Relaxed structures: Fm-3m Cu(100) on C2/c Ba2ZnO3(001)

10 cells of Cu(100) on 2 of Ba2ZnO3(001), with [01-3] along [100]; the film is strained by +2.8% and +0.4% in the plane and −2.2% along its normal. The learned potential PET-MAD placed the film on the substrate, for up to three pairs of terminations. DFT then relaxed up to 6 Å on each side of the interface, with the rest of the substrate held and the rest of the film rigid, and the same atoms of each slab alone.

The interface (Ba24Cu70O36Zn12), relaxed in r2SCAN+rVV10:
142
Lattice="5.8028 0 0 0 11.3282 0 0 0 43.2" pbc="T T F"
O 0.705 4.355 6.626
O 3.606 10.02 6.626
Ba 3.178 4.28 6.941
Ba 0.277 9.944 6.941
O 2.915 1.947 7.79
O 0.014 7.611 7.79
Zn 3.253 0.021 7.959
Ba 0.329 2.322 8.001
Zn 0.351 5.685 7.959
Ba 3.23 7.986 8.001
O 4.865 4.572 9.118
O 2.006 5.615 9.085
O 1.963 10.236 9.118
O 4.907 11.279 9.085
Zn 3.605 5.649 10.204
Zn 0.703 11.313 10.204
Ba 3.586 2.306 10.389
Ba 0.684 7.97 10.389
O 0.955 1.919 10.601
O 3.857 7.583 10.601
Ba 0.692 4.479 11.31
Ba 3.593 10.143 11.31
O 3.439 4.546 11.845
O 0.537 10.21 11.845
O 3.748 1.118 12.707
O 0.846 6.782 12.707
Ba 0.7 1.177 13.22
Ba 3.602 6.841 13.22
O 0.402 3.725 13.942
O 3.303 9.389 13.942
Ba 3.605 3.339 14.19
Ba 0.704 9.003 14.19
Zn 0.693 5.641 14.323
Zn 3.594 11.305 14.323
O 2.332 1.077 15.41
O 2.332 5.631 15.41
O 5.234 6.741 15.41
O 5.234 11.295 15.41
Zn 3.972 5.641 16.497
Zn 1.07 11.305 16.497
Ba 1.06 3.339 16.629
Ba 3.961 9.003 16.629
O 4.263 3.725 16.877
O 1.361 9.389 16.877
Ba 3.964 1.177 17.6
Ba 1.063 6.841 17.6
O 0.917 1.118 18.112
O 3.818 6.782 18.112
O 1.226 4.546 18.974
O 4.127 10.21 18.974
Ba 3.971 4.489 19.502
Ba 1.048 10.141 19.503
O 3.725 1.953 20.193
O 0.845 7.582 20.226
Ba 1.067 2.309 20.392
Ba 3.942 7.974 20.405
Zn 3.946 0.03 20.584
Zn 1.062 5.666 20.614
O 2.66 10.276 21.645
O 5.544 0.081 21.737
O 5.562 4.599 21.715
O 2.673 5.603 21.772
Zn 1.431 0.108 22.806
O 1.818 1.995 22.897
Ba 4.332 2.321 22.869
Zn 4.342 5.76 22.869
O 4.674 7.657 22.89
Ba 1.415 7.929 22.932
Ba 1.443 4.302 23.726
Ba 4.317 10.003 23.701
O 1.21 10.114 24.188
O 4.146 4.565 24.454
Cu 4.745 3.483 26.145
Cu 3.66 5.75 26.087
Cu 1.31 10.271 26.095
Cu 0.101 1.241 26.285
Cu 2.492 7.964 26.341
Cu 3.644 0.128 26.415
Cu 2.422 2.315 26.378
Cu 0.204 6.883 26.37
Cu 1.297 4.628 26.547
Cu 4.775 9.087 26.497
Cu 1.84 0.601 28.013
Cu 4.213 1.83 28.013
Cu 0.67 2.885 28.021
Cu 3.089 4.054 28.036
Cu 5.305 5.159 28.037
Cu 1.94 6.326 28.049
Cu 4.202 7.365 28.024
Cu 0.768 8.607 28.039
Cu 3 9.717 28.017
Cu 5.406 10.853 28.02
Cu 3.631 0.086 29.747
Cu 2.45 2.333 29.748
Cu 4.778 9.136 29.745
Cu 0.137 1.207 29.779
Cu 4.784 3.47 29.791
Cu 1.3 4.603 29.757
Cu 3.625 5.737 29.797
Cu 0.156 6.876 29.757
Cu 2.476 8.015 29.782
Cu 1.304 10.276 29.789
Cu 1.884 0.643 31.512
Cu 4.205 1.776 31.512
Cu 0.723 2.909 31.512
Cu 3.045 4.041 31.512
Cu 5.366 5.174 31.512
Cu 1.884 6.307 31.512
Cu 4.205 7.44 31.512
Cu 0.723 8.573 31.512
Cu 3.045 9.705 31.512
Cu 5.366 10.838 31.512
Cu 3.625 0.076 33.224
Cu 0.143 1.209 33.224
Cu 2.464 2.342 33.224
Cu 4.785 3.474 33.224
Cu 1.303 4.607 33.224
Cu 3.625 5.74 33.224
Cu 0.143 6.873 33.224
Cu 2.464 8.006 33.224
Cu 4.785 9.139 33.224
Cu 1.303 10.271 33.224
Cu 1.881 0.644 34.966
Cu 4.202 1.777 34.966
Cu 0.721 2.91 34.966
Cu 3.042 4.043 34.966
Cu 5.363 5.176 34.966
Cu 1.881 6.309 34.966
Cu 4.202 7.441 34.966
Cu 0.721 8.574 34.966
Cu 3.042 9.707 34.966
Cu 5.363 10.84 34.966
Cu 3.622 0.079 36.644
Cu 0.141 1.212 36.644
Cu 2.462 2.344 36.644
Cu 4.783 3.477 36.644
Cu 1.301 4.61 36.644
Cu 3.622 5.743 36.644
Cu 0.141 6.876 36.644
Cu 2.462 8.008 36.644
Cu 4.783 9.141 36.644
Cu 1.301 10.274 36.644

The strained slab of Fm-3m Cu(100) alone (Cu70), relaxed in r2SCAN+rVV10:
70
Lattice="5.8028 0 0 0 11.3282 0 0 0 24" pbc="T T F"
Cu 3.631 0.084 6.836
Cu 0.151 1.218 6.836
Cu 2.47 2.349 6.836
Cu 4.792 3.482 6.836
Cu 1.31 4.614 6.836
Cu 3.631 5.747 6.836
Cu 0.149 6.881 6.836
Cu 2.471 8.013 6.836
Cu 4.792 9.146 6.837
Cu 1.31 10.28 6.837
Cu 1.891 0.65 8.523
Cu 4.212 1.783 8.522
Cu 0.73 2.916 8.523
Cu 3.051 4.048 8.521
Cu 5.372 5.181 8.522
Cu 1.891 6.313 8.521
Cu 4.212 7.446 8.522
Cu 0.73 8.579 8.522
Cu 3.051 9.712 8.522
Cu 5.373 10.846 8.522
Cu 3.632 0.083 10.264
Cu 0.15 1.216 10.264
Cu 2.472 2.349 10.264
Cu 4.792 3.482 10.264
Cu 1.311 4.615 10.264
Cu 3.632 5.747 10.264
Cu 0.15 6.88 10.264
Cu 2.471 8.013 10.264
Cu 4.792 9.146 10.264
Cu 1.311 10.279 10.264
Cu 1.892 0.65 12.001
Cu 4.213 1.782 12.001
Cu 0.731 2.915 12.001
Cu 3.052 4.048 12.001
Cu 5.373 5.181 12.001
Cu 1.892 6.314 12.001
Cu 4.213 7.447 12.001
Cu 0.731 8.579 12.001
Cu 3.052 9.712 12.001
Cu 5.373 10.845 12.001
Cu 3.632 0.083 13.713
Cu 0.15 1.216 13.713
Cu 2.471 2.349 13.713
Cu 4.793 3.481 13.713
Cu 1.311 4.614 13.713
Cu 3.632 5.747 13.713
Cu 0.15 6.88 13.713
Cu 2.471 8.013 13.713
Cu 4.793 9.145 13.713
Cu 1.311 10.278 13.713
Cu 1.889 0.651 15.455
Cu 4.21 1.784 15.455
Cu 0.728 2.917 15.455
Cu 3.049 4.05 15.455
Cu 5.37 5.182 15.455
Cu 1.889 6.315 15.455
Cu 4.21 7.448 15.455
Cu 0.728 8.581 15.455
Cu 3.049 9.714 15.455
Cu 5.37 10.847 15.455
Cu 3.63 0.086 17.134
Cu 0.148 1.218 17.134
Cu 2.469 2.351 17.134
Cu 4.79 3.484 17.134
Cu 1.309 4.617 17.134
Cu 3.63 5.75 17.134
Cu 0.148 6.883 17.134
Cu 2.469 8.015 17.134
Cu 4.79 9.148 17.134
Cu 1.309 10.281 17.134
